Relaxed surfaces of MgCl2 (Fd-3m)

Miller indices refer to the conventional cell with roughly a = 10.3 Å. A slab's termination, or an adsorbate's site, needn't be the most stable one. Unless it was free, the lattice is the bulk crystal's, which may come from another functional.

A (100) slab (16 Cl and 8 Mg atoms), relaxed in r2SCAN:
24
Lattice="7.2907 0 0 0 7.2907 0 0 0 22.1945" pbc="T T F"
Cl 5.468 1.65 6.995
Cl 5.468 5.64 6.995
Cl 1.823 1.644 7.281
Cl 1.823 5.647 7.281
Mg 3.775 0 7.411
Mg 7.161 0 7.411
Cl 0.106 0 9.839
Cl 3.54 0 9.839
Mg 1.823 1.836 9.806
Mg 1.823 5.455 9.806
Cl 0.108 3.645 9.862
Cl 3.537 3.645 9.862
Cl 1.823 1.931 12.333
Cl 1.823 5.36 12.333
Cl 5.468 1.929 12.355
Mg 0.013 3.645 12.388
Mg 3.632 3.645 12.388
Cl 5.468 5.362 12.355
Mg 5.468 1.693 14.784
Mg 5.468 5.598 14.784
Cl 3.824 3.645 14.914
Cl 7.112 3.645 14.914
Cl 3.818 0 15.2
Cl 7.118 0 15.2

A (311) slab (32 Cl and 16 Mg atoms), relaxed in r2SCAN with the first 19 atoms held:
48
Lattice="7.2907 0 0 -3.6454 12.0903 0 0 0 26.7551" pbc="T T F"
Mg 0 3.297 11.11
Mg 3.645 3.297 11.11
Mg 1.823 9.343 11.11
Cl 1.823 4.886 11.781
Cl 5.468 4.825 11.908
Cl 0.1 10.961 11.951
Cl 3.545 10.961 11.951
Mg 5.468 0.55 12.664
Cl -0.1 2.228 13.378
Cl 3.745 2.228 13.378
Cl 1.823 8.364 13.42
Cl -1.823 8.304 13.548
Mg 5.468 3.847 14.219
Mg 0 9.892 14.219
Mg 3.645 9.892 14.219
Cl 1.823 11.48 14.889
Cl -1.823 11.42 15.017
Cl -0.1 5.465 15.06
Cl 3.745 5.465 15.06
Cl 1.816 1.672 6.238
Cl -1.821 7.42 7.085
Cl 1.825 7.284 7.356
Mg 1.823 2.803 8.111
Mg -0.131 8.74 8.156
Mg 3.78 8.74 8.156
Cl -1.821 10.386 8.565
Cl 0.09 4.373 8.825
Cl 3.556 4.372 8.824
Cl 1.824 10.263 8.765
Mg 1.825 6.062 9.547
Cl 1.822 1.753 10.319
Cl 5.468 1.714 10.428
Cl 0.1 7.678 10.358
Cl 3.548 7.68 10.36
Mg -1.773 7.124 15.789
Cl 3.748 8.726 16.468
Cl 5.429 2.9 16.579
Cl -0.15 8.871 16.562
Cl 1.849 2.753 16.666
Mg 3.607 4.478 17.224
Mg -1.956 10.473 17.27
Mg 0.055 4.39 17.511
Cl 5.468 5.948 18.053
Cl 3.381 11.634 18.091
Cl 1.905 5.764 18.223
Mg 1.173 1.311 18.513
Cl -0.605 11.952 18.612
Cl 0.061 3.04 19.587

A (110) slab (24 Cl and 12 Mg atoms), relaxed in r2SCAN:
36
Lattice="7.2907 0 0 0 10.3107 0 0 0 25.2561" pbc="T T F"
Cl 3.995 2.922 7.052
Cl 3.295 7.388 7.052
Mg 3.645 5.155 7.761
Cl 5.458 0.176 9.004
Cl 1.832 10.135 9.004
Mg 5.313 2.701 9.071
Cl 5.58 5.078 9.068
Cl 1.71 5.232 9.068
Mg 1.978 7.61 9.071
Mg 0 0 10.74
Mg 3.645 0 10.773
Cl 7.174 2.494 10.761
Cl 0.117 7.817 10.761
Cl 3.665 2.497 10.859
Cl 3.626 7.814 10.859
Cl 5.478 0.079 12.478
Cl 1.813 10.231 12.478
Mg 5.481 2.578 12.628
Mg 1.81 7.733 12.628
Cl 5.478 5.076 12.778
Cl 1.813 5.235 12.778
Cl 3.665 2.659 14.397
Cl 3.626 7.652 14.397
Cl 7.174 2.661 14.495
Mg 0 5.155 14.516
Mg 3.645 5.155 14.483
Cl 0.117 7.649 14.495
Cl 5.58 0.077 16.188
Mg 5.313 2.454 16.185
Mg 1.978 7.856 16.185
Cl 1.71 10.234 16.188
Cl 5.458 4.979 16.252
Cl 1.832 5.331 16.252
Mg 3.645 0 17.495
Cl 3.995 2.233 18.205
Cl 3.295 8.078 18.205

A (210) slab (40 Cl and 20 Mg atoms), relaxed in r2SCAN with the first 18 atoms held:
60
Lattice="10.3107 0 0 -5.1553 11.5277 0 0 0 25.9742" pbc="T T F"
Cl -0.071 6.885 11.708
Cl 7.804 1.058 11.834
Mg 0 1.153 11.803
Cl 2.507 1.248 11.771
Mg -2.578 6.917 11.803
Cl 5.226 6.948 11.898
Cl 0.071 3.427 12.861
Cl 2.648 9.317 12.924
Mg 2.578 3.458 12.955
Cl -2.648 9.127 12.987
Mg 5.155 9.222 12.955
Cl 5.085 3.49 13.05
Cl 5.085 11.496 14.013
Mg 7.733 0 14.108
Cl 2.648 5.669 14.14
Mg 5.155 5.764 14.108
Cl 7.662 5.859 14.077
Cl 5.226 0.032 14.203
Cl 7.225 3.988 6.954
Cl 2.819 3.632 7.226
Mg 5.001 4.201 7.729
Cl 3.062 0.276 8.248
Cl 5.338 6.418 8.297
Cl 7.427 0.08 8.415
Mg 7.667 5.842 8.439
Cl -0.16 5.851 8.365
Mg 5.238 0.42 9.042
Mg 2.534 2.396 9.35
Cl 2.396 8.233 9.323
Cl 0.064 2.352 9.547
Cl -2.355 8.099 9.495
Mg 0.099 8.015 9.641
Cl 5.084 2.705 9.667
Mg 2.627 10.328 10.521
Mg -0.007 4.598 10.635
Cl 7.8 4.734 10.632
Cl 2.449 4.567 10.689
Cl 0.073 10.287 10.737
Cl 5.101 10.411 10.722
Cl 5.247 8.028 15.181
Cl -0.045 8.127 15.248
Cl 7.644 2.227 15.282
Mg 5.123 2.305 15.272
Cl 2.642 2.412 15.269
Mg -2.563 8.044 15.261
Cl 5.041 4.552 16.344
Mg 2.501 4.694 16.369
Mg 0.029 10.341 16.408
Cl 2.541 10.465 16.393
Cl -2.482 10.234 16.485
Cl 0.134 4.566 16.606
Mg 0.16 6.828 17.334
Cl 5.216 1.084 17.503
Mg 7.667 1.139 17.471
Cl -2.38 6.898 17.51
Cl 2.491 6.628 17.762
Mg -2.402 9.053 18.646
Cl 0.035 9.063 18.589
Cl 8.96 1.838 19.086
Cl -3.718 9.574 20.304
